Relaxed point defects in CuGaTeSe (I212121)

Each is one defect in a periodic cell, named by the atoms that it adds and removes. Nearby atoms may have rearranged, and its site needn't be the most stable one. Unless it was free, the lattice is the bulk crystal's, which may come from another functional.

Fe in place of one Cu atom (Cu11FeGa12Se12Te12, charge -3, atomic moments summing to 3.5 μB), loosely relaxed in r2SCAN+rVV10:
48
Lattice="-2.8944 -8.724 -5.7419 2.8944 -8.724 5.7419 -11.5778 0 0" pbc="T T T"
Ga -5.775 -10.253 -4.368
Cu -8.721 -7.4 -4.42
Fe -3.1 -6.936 -4.295
Te -10.227 -8.866 -3.005
Te -1.521 -11.628 -2.907
Te -4.246 -8.746 -2.854
Te -7.329 -5.909 -2.896
Te -7.325 -11.639 -2.812
Te -1.499 -5.705 -2.722
Ga -11.613 -13.057 -1.404
Ga -5.723 -13.073 -1.354
Ga -11.504 -7.317 -1.389
Cu -2.803 -10.178 -1.284
Cu -8.791 -10.142 -1.342
Ga -5.809 -7.337 -1.326
Cu -8.624 -4.385 -1.335
Cu -2.992 -4.329 -1.191
Ga -11.124 -1.401 -0.906
Se -10.26 -16.573 0.006
Se -7.124 -14.549 -0.023
Se -1.611 -14.437 -0.036
Se -10.116 -11.694 -0.016
Se -4.367 -11.537 -0.008
Se -1.375 -8.767 0.039
Se -7.316 -8.738 -0.005
Se -4.292 -5.955 0.019
Se -10.126 -5.806 -0.005
Se -7.075 -3.063 -0.045
Se -1.493 -2.957 0.042
Se -4.334 -0.084 0.005
Ga -9.044 -1.427 0.753
Cu -5.591 -4.387 1.238
Ga -8.634 -13.127 1.343
Cu -5.876 -10.161 1.296
Cu 0.124 -10.185 1.333
Cu -0.034 -4.39 1.331
Ga -3.006 -13.02 1.367
Ga -2.875 -7.392 1.404
Ga -8.769 -7.297 1.397
Te -7.176 -5.713 2.72
Te -7.155 -11.693 2.84
Te -1.341 -11.649 2.825
Te -4.473 -8.774 2.931
Te -1.343 -5.899 2.895
Te -10.051 -8.864 2.983
Cu -5.7 -7.028 4.286
Ga -2.884 -10.278 4.392
Cu 0.04 -7.394 4.423

Fe in place of one Cu atom (Cu11FeGa12Se12Te12, charge -2, atomic moments summing to 1.4 μB), loosely relaxed in r2SCAN+rVV10:
48
Lattice="-2.8944 -8.724 -5.7419 2.8944 -8.724 5.7419 -11.5778 0 0" pbc="T T T"
Ga -11.574 -10.203 -4.487
Fe -2.894 -7.25 -4.547
Ga -5.778 -10.156 -4.355
Cu -8.686 -7.263 -4.428
Te -7.352 -11.606 -2.871
Te -10.1 -8.718 -2.889
Te -4.178 -8.703 -2.926
Te -7.259 -5.848 -2.877
Te -1.6 -5.819 -2.918
Te -1.503 -11.605 -2.829
Ga -11.582 -13.126 -1.353
Ga -5.813 -13.037 -1.35
Cu -8.731 -10.149 -1.298
Cu -2.909 -10.149 -1.288
Ga -5.769 -7.349 -1.333
Ga -11.581 -7.206 -1.35
Cu -8.625 -4.413 -1.302
Cu -2.879 -4.348 -1.28
Se -10.151 -17.349 -0.017
Se -1.439 -14.621 -0.017
Se -7.221 -14.513 0.019
Se -10.118 -11.653 -0.012
Se -4.443 -11.528 -0.02
Se -7.314 -8.736 0.046
Se -1.439 -8.723 0.012
Se -4.287 -5.844 -0.003
Se -7.152 -2.982 -0.045
Se -1.446 -2.893 0.015
Se -4.361 -0.015 0.011
Se -10.113 -5.768 0.051
Ga -2.933 -13.073 1.253
Cu 0.003 -10.201 1.272
Cu -5.856 -10.141 1.341
Cu -5.716 -4.383 1.264
Cu 0.009 -4.314 1.333
Ga -8.689 -13.074 1.392
Ga -8.71 -7.256 1.384
Ga -2.875 -7.283 1.372
Te -1.358 -11.669 2.833
Te -7.113 -5.803 2.835
Te -7.138 -11.645 2.932
Te -4.413 -8.732 2.898
Te 1.332 -8.745 2.865
Te -1.363 -5.799 2.9
Ga -2.852 -10.226 4.374
Ga -8.675 -10.141 4.411
Cu -5.755 -7.226 4.448
Cu -0.026 -7.302 4.452

Fe in place of one Cu atom (Cu11FeGa12Se12Te12, atomic moments summing to 2.8 μB), loosely relaxed in r2SCAN+rVV10:
48
Lattice="-2.8944 -8.724 -5.7419 2.8944 -8.724 5.7419 -11.5778 0 0" pbc="T T T"
Cu -8.671 -7.259 -4.456
Fe -2.892 -7.268 -4.459
Ga -11.572 -10.168 -4.38
Ga -5.798 -10.198 -4.388
Te -7.34 -11.631 -2.867
Te -1.546 -11.619 -2.879
Te -10.038 -8.71 -2.871
Te -4.272 -8.744 -2.862
Te -7.324 -5.811 -2.865
Te -1.524 -5.798 -2.864
Ga -11.572 -13.065 -1.385
Ga -5.789 -13.082 -1.366
Cu -8.687 -10.158 -1.285
Cu -2.892 -10.172 -1.273
Ga -11.579 -7.268 -1.347
Ga -5.789 -7.265 -1.349
Cu -8.683 -4.358 -1.275
Cu -2.909 -4.352 -1.283
Se -7.227 -14.535 -0.004
Se -1.437 -14.529 -0.02
Se -10.125 -11.631 -0.01
Se -4.339 -11.639 -0.002
Se -7.232 -8.719 0.006
Se -1.451 -8.718 0.013
Se -10.123 -5.822 0.004
Se -4.334 -5.821 0.005
Se -7.236 -2.898 -0.003
Se -1.445 -2.914 -0.01
Se -4.345 -0.014 -0.001
Ga -8.676 -13.077 1.347
Cu -5.778 -10.172 1.283
Cu 0.011 -10.176 1.282
Cu -5.783 -4.352 1.271
Cu 0.008 -4.358 1.277
Ga -2.894 -13.084 1.363
Ga -8.681 -7.269 1.365
Ga -2.893 -7.268 1.374
Te -7.131 -11.639 2.862
Te -1.356 -11.622 2.867
Te -4.44 -8.719 2.875
Te 1.352 -8.721 2.869
Te -7.139 -5.807 2.86
Te -1.347 -5.81 2.875
Ga -8.683 -10.194 4.359
Ga -2.897 -10.176 4.377
Cu -5.792 -7.252 4.452
Cu -0.005 -7.268 4.461
Se -7.24 -8.733 5.72

Fe in place of one Cu atom (Cu11FeGa12Se12Te12, charge +2, atomic moments summing to 4.5 μB), loosely relaxed in r2SCAN+rVV10:
48
Lattice="-2.8944 -8.724 -5.7419 2.8944 -8.724 5.7419 -11.5778 0 0" pbc="T T T"
Cu -8.667 -7.263 -4.46
Fe -2.883 -7.274 -4.531
Ga -5.811 -10.196 -4.404
Ga -11.527 -10.21 -4.346
Te -7.34 -11.628 -2.865
Te -1.555 -11.628 -2.865
Te -10.012 -8.715 -2.87
Te -4.285 -8.736 -2.87
Te -7.345 -5.808 -2.862
Te -1.504 -5.808 -2.863
Ga -5.791 -13.071 -1.367
Ga -11.539 -13.049 -1.395
Cu -8.687 -10.165 -1.275
Cu -2.889 -10.16 -1.27
Ga -11.564 -7.301 -1.331
Ga -5.805 -7.238 -1.328
Cu -8.7 -4.362 -1.273
Cu -2.913 -4.359 -1.285
Se -7.218 -14.535 -0.006
Se -1.474 -14.491 -0.033
Se -10.12 -11.627 0.004
Se -4.349 -11.615 -0.013
Se -7.231 -8.728 0.005
Se -1.456 -8.723 0.016
Se -10.138 -5.818 0.003
Se -4.332 -5.808 0.01
Se -7.231 -2.921 -0.009
Se -1.45 -2.931 -0.004
Se -10.09 -0.062 -0.031
Se -4.353 -0.014 -0.007
Ga -8.653 -13.07 1.338
Cu -5.782 -10.174 1.29
Cu 0.015 -10.167 1.276
Cu 0.009 -4.362 1.282
Cu -5.778 -4.349 1.277
Ga -2.93 -13.039 1.383
Ga -8.677 -7.26 1.357
Ga -2.896 -7.262 1.382
Te -7.135 -11.629 2.877
Te -1.34 -11.627 2.86
Te -4.444 -8.723 2.881
Te 1.339 -8.709 2.867
Te -7.125 -5.815 2.857
Te -1.342 -5.807 2.876
Ga -8.728 -10.2 4.346
Ga -2.896 -10.18 4.369
Cu -5.788 -7.252 4.462
Cu -0.02 -7.272 4.465

Mo in place of one Cu atom (Cu11Ga12MoSe12Te12, charge +3, atomic moments summing to 1.7 μB), loosely relaxed in r2SCAN+rVV10:
48
Lattice="-2.8944 -8.724 -5.7419 2.8944 -8.724 5.7419 -11.5778 0 0" pbc="T T T"
Mo -2.912 -7.323 -4.637
Ga -5.813 -10.251 -4.458
Cu -8.669 -7.27 -4.469
Ga -11.469 -10.26 -4.319
Te -7.313 -11.606 -2.85
Te -1.576 -11.616 -2.884
Te -10.015 -8.702 -2.868
Te -4.285 -8.727 -2.856
Te -7.346 -5.828 -2.868
Te -1.546 -5.83 -2.881
Ga -5.781 -13.082 -1.363
Ga -11.512 -12.993 -1.431
Cu -2.868 -10.157 -1.253
Cu -8.665 -10.136 -1.275
Ga -11.565 -7.347 -1.296
Ga -5.82 -7.172 -1.26
Cu -8.696 -4.387 -1.275
Cu -2.934 -4.354 -1.289
Se -7.219 -14.546 -0.008
Se -1.497 -14.422 -0.021
Se -10.126 -11.581 -0.017
Se -4.373 -11.575 -0.015
Se -7.218 -8.714 0.015
Se -1.481 -8.714 0.046
Se -10.145 -5.826 -0.006
Se -4.304 -5.789 0.043
Se -7.218 -2.95 -0.032
Se -1.424 -2.974 -0.024
Se -4.337 -0.009 0.007
Ga -8.67 -13.055 1.266
Cu -5.812 -10.168 1.309
Cu 0.005 -10.161 1.28
Cu 0.014 -4.389 1.291
Cu -5.767 -4.327 1.295
Ga -2.999 -12.961 1.448
Ga -8.679 -7.257 1.354
Ga -2.899 -7.26 1.434
Te -7.138 -11.693 2.85
Te -1.343 -11.597 2.873
Te -4.462 -8.738 2.901
Te 1.345 -8.703 2.86
Te -7.128 -5.799 2.853
Te -1.318 -5.819 2.914
Ga -8.749 -10.26 4.278
Ga -2.899 -10.167 4.396
Cu 0.029 -7.28 4.503
Cu -5.789 -7.235 4.45
Se -7.145 -8.85 5.649

Mo in place of one Cu atom (Cu11Ga12MoSe12Te12, charge +1, atomic moments summing to 1.7 μB), loosely relaxed in r2SCAN+rVV10:
48
Lattice="-2.8944 -8.724 -5.7419 2.8944 -8.724 5.7419 -11.5778 0 0" pbc="T T T"
Se -7.23 -8.746 -5.714
Mo -2.911 -7.272 -4.78
Cu -8.666 -7.262 -4.459
Ga -5.785 -10.225 -4.387
Ga -11.437 -10.302 -4.317
Te -1.594 -5.85 -2.957
Te -7.337 -11.628 -2.858
Te -1.552 -11.62 -2.87
Te -10.025 -8.7 -2.861
Te -4.204 -8.703 -2.944
Te -7.327 -5.815 -2.869
Ga -5.798 -13.077 -1.359
Ga -11.538 -13.001 -1.382
Ga -11.618 -7.28 -1.36
Ga -5.753 -7.247 -1.357
Cu -8.673 -10.143 -1.278
Cu -2.889 -10.144 -1.278
Cu -8.684 -4.385 -1.272
Cu -2.921 -4.377 -1.313
Se -7.221 -14.535 0.003
Se -1.595 -14.333 -0.027
Se -10.11 -11.59 0.007
Se -4.411 -11.536 -0.025
Se -7.225 -8.692 -0.005
Se -1.46 -8.719 0.028
Se -10.154 -5.824 -0.01
Se -4.299 -5.832 0.015
Se -7.175 -2.985 -0.012
Se -1.45 -2.975 -0.016
Se -9.983 -0.195 -0.036
Ga -8.675 -13.081 1.335
Cu -5.827 -10.127 1.319
Cu 0.017 -10.148 1.298
Ga -8.695 -7.258 1.347
Cu -5.745 -4.402 1.305
Cu 0.01 -4.381 1.302
Ga -3.025 -12.915 1.427
Ga -2.89 -7.28 1.41
Te -7.128 -11.668 2.866
Te -1.353 -11.588 2.88
Te -4.454 -8.716 2.915
Te 1.367 -8.709 2.899
Te -7.159 -5.817 2.888
Te -1.339 -5.823 2.913
Ga -8.713 -10.265 4.343
Ga -2.891 -10.166 4.407
Cu 0.02 -7.277 4.517
Cu -5.817 -7.248 4.497

Mo in place of one Cu atom (Cu11Ga12MoSe12Te12, charge -1), loosely relaxed in r2SCAN+rVV10:
48
Lattice="-2.8944 -8.724 -5.7419 2.8944 -8.724 5.7419 -11.5778 0 0" pbc="T T T"
Ga -5.778 -10.226 -4.418
Ga -11.743 -10.141 -4.351
Cu -8.697 -7.261 -4.447
Te -7.323 -11.646 -2.896
Te -10.082 -8.72 -2.899
Te -4.21 -8.742 -2.939
Te -1.528 -5.743 -2.896
Te -12.924 -11.725 -2.791
Te -7.4 -5.842 -2.779
Ga -5.788 -13.091 -1.367
Cu -2.832 -10.252 -1.389
Ga -11.598 -7.275 -1.358
Ga -5.753 -7.284 -1.363
Cu -8.704 -10.179 -1.335
Cu -2.921 -4.322 -1.316
Cu -8.727 -4.406 -1.164
Ga -10.743 -14.078 -0.534
Se -1.808 -14.334 -0.152
Se -10.169 -17.292 -0.1
Se -7.261 -8.74 -0.054
Se -7.233 -14.492 0.027
Se -10.063 -11.684 -0.034
Se -4.417 -11.551 -0.026
Se -1.466 -8.756 -0.022
Se -4.306 -5.822 -0.043
Se -1.44 -2.949 -0.021
Se -7.293 -2.836 -0.017
Se -4.385 -0.049 0.015
Se -10.204 -5.842 0.063
Mo -0.147 -15.72 1.097
Cu -5.716 -4.259 1.127
Cu 0.023 -10.24 1.243
Cu -5.816 -10.098 1.287
Ga -2.859 -7.27 1.34
Ga -3.1 -13.031 1.423
Ga -8.599 -12.941 1.441
Ga -8.676 -7.285 1.355
Cu 0.045 -4.252 1.379
Te -7.152 -5.694 2.674
Te -1.418 -11.622 2.841
Te 1.348 -8.76 2.849
Te -4.429 -8.663 2.857
Te -1.341 -5.819 2.861
Te -7.041 -11.584 2.952
Cu -5.767 -7.087 4.321
Ga -8.673 -10.167 4.399
Ga -2.944 -10.17 4.367
Cu -0.05 -7.364 4.456

Mo in place of one Cu atom (Cu11Ga12MoSe12Te12, charge -3), loosely relaxed in r2SCAN+rVV10:
48
Lattice="-2.8944 -8.724 -5.7419 2.8944 -8.724 5.7419 -11.5778 0 0" pbc="T T T"
Se -7.281 -8.772 -5.699
Ga -11.728 -10.224 -4.414
Ga -5.735 -10.182 -4.364
Cu -8.71 -7.253 -4.43
Te -4.071 -8.668 -3.038
Te -1.632 -5.755 -2.959
Te -7.35 -11.641 -2.937
Te -10.14 -8.718 -2.93
Te -12.906 -11.768 -2.765
Te -7.33 -5.91 -2.771
Ga -5.799 -13.028 -1.377
Cu -8.754 -10.175 -1.381
Cu -2.801 -10.196 -1.434
Ga -5.762 -7.493 -1.358
Ga -11.621 -7.199 -1.398
Cu -2.909 -4.287 -1.318
Cu -8.677 -4.475 -1.19
Ga -10.799 -14.028 -0.644
Se -1.878 -14.189 -0.078
Se -4.495 -11.407 -0.089
Se -4.251 -5.898 -0.118
Se -7.209 -2.907 -0.051
Se -10.106 -17.276 -0.045
Se -7.208 -14.461 0.024
Se -10.061 -11.668 -0.03
Se -7.416 -8.793 0.046
Se -1.424 -8.746 -0.016
Se -1.446 -2.954 0.02
Se -10.2 -5.83 0.09
Mo -0.151 -15.687 0.949
Cu -5.618 -4.342 1.066
Cu 0.051 -10.21 1.278
Cu -5.887 -10.08 1.343
Ga -2.849 -7.274 1.325
Ga -8.631 -12.971 1.45
Ga -3.244 -12.947 1.416
Ga -8.74 -7.293 1.42
Cu 0.027 -4.275 1.41
Te -7.073 -5.739 2.628
Te -1.428 -11.635 2.814
Te -4.408 -8.679 2.865
Te -1.362 -5.833 2.9
Te -7.055 -11.639 2.978
Te 1.332 -8.758 2.971
Ga -2.897 -10.185 4.365
Cu -5.731 -7.106 4.352
Ga -8.617 -10.176 4.479
Cu -0.024 -7.302 4.562

Mo in place of one Cu atom (Cu11Ga12MoSe12Te12, charge -2, atomic moments summing to 2.4 μB), loosely relaxed in r2SCAN+rVV10:
48
Lattice="-2.8944 -8.724 -5.7419 2.8944 -8.724 5.7419 -11.5778 0 0" pbc="T T T"
Ga -5.797 -10.15 -4.351
Cu -8.723 -7.247 -4.445
Ga -11.686 -10.253 -4.321
Te -7.366 -11.638 -2.904
Te -10.107 -8.706 -2.896
Te -4.17 -8.704 -2.936
Te -7.393 -5.828 -2.809
Te -1.502 -5.692 -2.8
Te -12.904 -11.785 -2.725
Ga -5.817 -13.063 -1.378
Cu -2.841 -10.256 -1.41
Ga -5.767 -7.31 -1.404
Cu -8.732 -10.167 -1.333
Ga -11.588 -7.246 -1.331
Cu -2.9 -4.235 -1.258
Cu -8.723 -4.394 -1.203
Ga -10.832 -14.03 -0.569
Se -1.867 -14.478 -0.121
Se -4.289 -5.83 -0.099
Se -7.236 -14.476 0.025
Se -10.074 -11.666 -0.023
Se -4.435 -11.539 -0.048
Se -1.465 -8.751 -0.032
Se -7.29 -8.738 -0.048
Se -7.249 -2.891 -0.029
Se -1.425 -2.865 0.043
Se -4.445 -0.064 0.018
Se -10.172 -5.824 0.076
Mo -0.007 -15.748 1.093
Cu -5.678 -4.307 1.102
Cu 0.033 -10.204 1.243
Cu -5.82 -10.087 1.282
Ga -2.874 -7.257 1.301
Ga -3.067 -13.046 1.356
Ga -8.617 -12.947 1.443
Ga -8.664 -7.269 1.367
Cu 0.058 -4.242 1.387
Te -7.095 -5.725 2.681
Te -1.399 -11.63 2.816
Te -4.421 -8.657 2.842
Te -1.389 -5.785 2.823
Te -7.062 -11.559 2.948
Te 1.339 -8.727 2.868
Ga -2.945 -10.195 4.332
Ga -8.691 -10.141 4.406
Cu -0.208 -7.391 4.398
Cu -5.766 -7.12 4.369
Se -7.146 -8.724 5.66

Mo in place of one Cu atom (Cu11Ga12MoSe12Te12, atomic moments summing to 0.8 μB), loosely relaxed in r2SCAN+rVV10:
48
Lattice="-2.8944 -8.724 -5.7419 2.8944 -8.724 5.7419 -11.5778 0 0" pbc="T T T"
Mo -2.923 -7.266 -4.664
Cu -8.664 -7.268 -4.46
Ga -11.466 -10.249 -4.382
Ga -5.785 -10.232 -4.382
Te -7.349 -11.632 -2.856
Te -1.543 -11.588 -2.892
Te -10.047 -8.695 -2.874
Te -4.221 -8.725 -2.921
Te -7.305 -5.831 -2.877
Te -1.615 -5.826 -2.944
Ga -5.798 -13.076 -1.364
Ga -11.571 -12.989 -1.373
Ga -11.61 -7.225 -1.363
Cu -8.681 -10.124 -1.292
Cu -2.877 -10.14 -1.27
Ga -5.765 -7.286 -1.342
Cu -8.679 -4.405 -1.288
Cu -2.937 -4.37 -1.299
Se -7.216 -14.54 -0.002
Se -1.55 -14.399 -0.027
Se -10.1 -11.587 -0.005
Se -4.4 -11.545 -0.029
Se -7.247 -8.696 0.023
Se -1.441 -8.714 0.027
Se -10.125 -5.816 0.025
Se -4.315 -5.84 0.02
Se -7.182 -2.981 -0.035
Se -1.457 -2.972 -0.015
Se -10.047 -0.105 -0.017
Se -4.336 -0.032 0.019
Ga -8.688 -13.091 1.335
Cu 0.035 -10.153 1.297
Cu -5.819 -10.136 1.314
Cu -5.76 -4.393 1.298
Cu 0.012 -4.365 1.305
Ga -2.994 -12.962 1.385
Ga -8.69 -7.255 1.386
Ga -2.887 -7.29 1.398
Te -7.122 -11.687 2.848
Te -1.352 -11.601 2.861
Te -4.451 -8.72 2.909
Te 1.382 -8.728 2.912
Te -7.158 -5.794 2.9
Te -1.339 -5.824 2.905
Ga -8.665 -10.266 4.366
Ga -2.884 -10.181 4.391
Cu 0.01 -7.29 4.495
Cu -5.805 -7.244 4.473

Mo in place of one Cu atom (Cu11Ga12MoSe12Te12, charge +2, atomic moments summing to 2.5 μB), relaxed in r2SCAN+rVV10:
48
Lattice="-2.8944 -8.724 -5.7419 2.8944 -8.724 5.7419 -11.5778 0 0" pbc="T T T"
Se -7.21 -8.723 -5.725
Mo -2.933 -7.287 -4.796
Cu -8.667 -7.258 -4.469
Ga -5.783 -10.235 -4.441
Ga -11.437 -10.312 -4.311
Te -7.3 -11.615 -2.855
Te -1.571 -11.614 -2.882
Te -10.005 -8.713 -2.873
Te -4.227 -8.708 -2.916
Te -1.585 -5.86 -2.944
Te -7.342 -5.806 -2.873
Ga -5.776 -13.091 -1.361
Ga -11.535 -12.976 -1.401
Ga -11.598 -7.333 -1.355
Cu -8.649 -10.139 -1.278
Cu -2.881 -10.139 -1.272
Ga -5.774 -7.2 -1.341
Cu -8.699 -4.39 -1.266
Cu -2.93 -4.392 -1.311
Se -7.234 -14.552 -0.018
Se -1.58 -14.277 0.006
Se -10.114 -11.571 0
Se -4.413 -11.528 -0.026
Se -7.215 -8.682 -0.006
Se -1.461 -8.724 0.039
Se -10.17 -5.837 -0.019
Se -4.305 -5.823 0.034
Se -7.183 -2.984 -0.011
Se -1.442 -2.99 -0.026
Se -10.006 -0.228 -0.034
Ga -8.686 -13.085 1.276
Cu -5.839 -10.131 1.323
Cu 0.018 -10.142 1.314
Ga -8.685 -7.248 1.342
Cu -5.741 -4.374 1.325
Cu 0.004 -4.397 1.301
Ga -2.896 -7.282 1.425
Ga -3.048 -12.879 1.456
Te -7.14 -11.706 2.835
Te -1.348 -11.587 2.893
Te -4.469 -8.724 2.927
Te 1.383 -8.702 2.901
Te -7.158 -5.804 2.889
Te -1.318 -5.844 2.923
Ga -8.712 -10.295 4.31
Ga -2.892 -10.158 4.418
Cu -5.864 -7.268 4.504
Cu 0.097 -7.252 4.544

Cr in place of one Cu atom (CrCu11Ga12Se12Te12, charge +3, atomic moments summing to 3.3 μB), loosely relaxed in r2SCAN+rVV10:
48
Lattice="-2.8944 -8.724 -5.7419 2.8944 -8.724 5.7419 -11.5778 0 0" pbc="T T T"
Se -7.216 -8.723 -5.722
Cr -2.94 -7.274 -4.699
Cu -8.657 -7.261 -4.456
Ga -5.784 -10.217 -4.413
Ga -11.488 -10.252 -4.35
Te -1.565 -11.614 -2.88
Te -10.002 -8.728 -2.88
Te -4.26 -8.745 -2.859
Te -7.345 -5.803 -2.861
Te -1.547 -5.82 -2.912
Te -7.317 -11.63 -2.849
Ga -5.776 -13.083 -1.351
Ga -11.543 -13 -1.409
Ga -11.587 -7.312 -1.37
Cu -8.671 -10.161 -1.28
Cu -2.882 -10.161 -1.26
Ga -5.787 -7.222 -1.335
Cu -8.699 -4.368 -1.267
Cu -2.927 -4.388 -1.298
Se -7.222 -14.567 -0.018
Se -1.542 -14.342 -0.014
Se -10.12 -11.597 -0.005
Se -4.393 -11.557 -0.004
Se -7.233 -8.709 -0.002
Se -1.447 -8.729 0.024
Se -10.164 -5.82 -0.023
Se -4.322 -5.818 0.033
Se -7.2 -2.959 -0.003
Se -1.447 -2.975 -0.017
Se -10.046 -0.142 -0.039
Ga -8.665 -13.081 1.283
Cu 0.025 -10.156 1.296
Cu -5.824 -10.142 1.314
Ga -8.697 -7.251 1.338
Cu -5.756 -4.367 1.314
Cu 0.013 -4.38 1.291
Ga -2.995 -12.934 1.428
Ga -2.885 -7.272 1.401
Te -7.142 -11.682 2.849
Te -1.337 -11.597 2.885
Te -4.451 -8.73 2.902
Te 1.357 -8.71 2.891
Te -7.151 -5.82 2.87
Te -1.317 -5.827 2.904
Ga -8.713 -10.251 4.333
Ga -2.888 -10.158 4.408
Cu -5.825 -7.27 4.465
Cu 0.058 -7.257 4.522

Cr in place of one Cu atom (CrCu11Ga12Se12Te12, charge +1, atomic moments summing to 3.3 μB), relaxed in r2SCAN+rVV10:
48
Lattice="-2.8944 -8.724 -5.7419 2.8944 -8.724 5.7419 -11.5778 0 0" pbc="T T T"
Se -7.235 -8.731 -5.729
Cr -2.862 -7.279 -4.741
Cu -8.674 -7.254 -4.463
Ga -5.812 -10.223 -4.406
Ga -11.46 -10.285 -4.321
Te -7.337 -11.634 -2.859
Te -1.549 -11.623 -2.869
Te -10.013 -8.711 -2.863
Te -4.268 -8.743 -2.92
Te -7.342 -5.798 -2.874
Te -1.511 -5.791 -2.877
Ga -5.793 -13.084 -1.36
Ga -11.56 -13.022 -1.364
Ga -11.58 -7.283 -1.351
Ga -5.777 -7.236 -1.376
Cu -8.671 -10.152 -1.273
Cu -2.894 -10.142 -1.289
Cu -8.7 -4.372 -1.267
Cu -2.93 -4.361 -1.296
Se -7.239 -14.542 -0.004
Se -1.563 -14.382 -0.019
Se -10.117 -11.601 0.012
Se -4.385 -11.567 -0.022
Se -7.215 -8.693 -0.013
Se -1.453 -8.716 0.015
Se -10.142 -5.827 0.008
Se -4.325 -5.832 0.003
Se -7.187 -2.969 -0.003
Se -1.454 -2.952 -0.008
Se -10.014 -0.2 -0.029
Ga -8.66 -13.064 1.338
Cu -5.801 -10.13 1.301
Cu 0.016 -10.144 1.298
Cu -5.757 -4.398 1.308
Cu 0.004 -4.369 1.298
Ga -2.984 -12.956 1.406
Ga -8.678 -7.266 1.354
Ga -2.898 -7.275 1.385
Te -7.117 -11.647 2.853
Te -1.356 -11.591 2.876
Te -4.449 -8.713 2.905
Te 1.371 -8.709 2.895
Te -7.158 -5.815 2.896
Te -1.352 -5.821 2.889
Ga -8.706 -10.257 4.344
Ga -2.898 -10.165 4.404
Cu -5.842 -7.274 4.495
Cu 0.006 -7.263 4.49

Cr in place of one Cu atom (CrCu11Ga12Se12Te12, charge -1, atomic moments summing to 3.2 μB), relaxed in r2SCAN+rVV10:
48
Lattice="-2.8944 -8.724 -5.7419 2.8944 -8.724 5.7419 -11.5778 0 0" pbc="T T T"
Se -7.249 -8.724 -5.713
Cr -2.799 -7.222 -4.692
Ga -11.516 -10.227 -4.39
Ga -5.809 -10.199 -4.371
Cu -8.679 -7.248 -4.433
Te -7.345 -11.645 -2.851
Te -1.527 -11.61 -2.882
Te -10.043 -8.721 -2.867
Te -4.249 -8.717 -2.922
Te -7.294 -5.82 -2.856
Te -1.522 -5.765 -2.817
Ga -11.564 -13.046 -1.363
Ga -5.788 -13.074 -1.332
Cu -8.691 -10.171 -1.277
Cu -2.888 -10.133 -1.316
Ga -11.567 -7.258 -1.337
Ga -5.768 -7.308 -1.338
Cu -8.675 -4.372 -1.292
Cu -2.942 -4.351 -1.256
Se -1.551 -14.421 -0.082
Se -7.235 -14.541 0.014
Se -10.135 -11.616 0.021
Se -4.377 -11.544 -0.026
Se -7.259 -8.733 0.009
Se -1.436 -8.729 0.002
Se -10.149 -5.783 0.01
Se -4.34 -5.835 0.014
Se -7.2 -2.955 -0.013
Se -1.485 -2.951 0.036
Ga -2.966 -13.006 1.344
Cu 0.008 -10.154 1.317
Cu -5.82 -10.138 1.309
Ga -8.714 -7.272 1.346
Cu -5.773 -4.39 1.299
Cu -0.017 -4.359 1.322
Ga -8.688 -13.088 1.352
Ga -2.881 -7.274 1.35
Te -7.132 -11.656 2.846
Te -1.372 -11.624 2.876
Te -4.41 -8.72 2.868
Te 1.385 -8.741 2.916
Te -7.169 -5.818 2.877
Te -1.367 -5.829 2.89
Ga -8.684 -10.261 4.407
Ga -2.886 -10.172 4.401
Cu -5.755 -7.226 4.431
Cu -0.015 -7.301 4.46
Se -7.09 -8.84 5.632

Cr in place of one Cu atom (CrCu11Ga12Se12Te12, charge -3, atomic moments summing to 3.2 μB), loosely relaxed in r2SCAN+rVV10:
48
Lattice="-2.8944 -8.724 -5.7419 2.8944 -8.724 5.7419 -11.5778 0 0" pbc="T T T"
Ga -11.59 -10.224 -4.718
Cu -8.79 -7.342 -4.548
Cr -3.138 -7.281 -4.419
Ga -5.655 -10.105 -4.288
Te -7.27 -5.931 -3.114
Te -7.297 -11.676 -2.943
Te -1.514 -11.553 -2.873
Te -10.098 -8.796 -2.941
Te -1.45 -5.811 -2.857
Te -4.574 -8.595 -2.582
Ga -11.592 -13.041 -1.373
Ga -5.767 -13.036 -1.375
Cu -8.696 -10.231 -1.383
Cu -2.882 -10.01 -1.422
Ga -11.501 -7.319 -1.36
Cu -8.504 -4.6 -1.308
Cu -2.698 -4.24 -1.285
Ga -6.636 -6.31 -0.4
Se -10.262 -17.232 -0.124
Se -7.235 -14.516 -0.073
Se -1.568 -14.395 -0.063
Se -4.39 -11.503 -0.063
Se -3.991 -5.901 -0.128
Se -6.977 -3.119 -0.096
Se -10.069 -11.671 -0.014
Se -1.373 -8.77 0
Se -4.352 -0.094 0.012
Se -7.385 -8.891 0.075
Se -10.118 -5.871 0.052
Se -1.337 -2.843 0.052
Cu -5.513 -4.577 1.196
Ga -3.048 -12.992 1.296
Cu 0.05 -10.239 1.251
Cu 0.058 -4.364 1.345
Ga -8.617 -13.091 1.364
Cu -5.857 -10.203 1.362
Ga -8.733 -7.417 1.411
Ga -2.794 -7.295 1.365
Te -1.321 -11.707 2.793
Te -7.201 -5.775 2.807
Te -4.382 -8.75 2.872
Te 1.269 -8.788 2.933
Te -1.31 -5.827 2.921
Te -7.072 -11.731 2.989
Ga -2.812 -10.27 4.339
Cu -5.778 -7.197 4.333
Ga -8.625 -10.145 4.364
Cu -0.03 -7.308 4.537
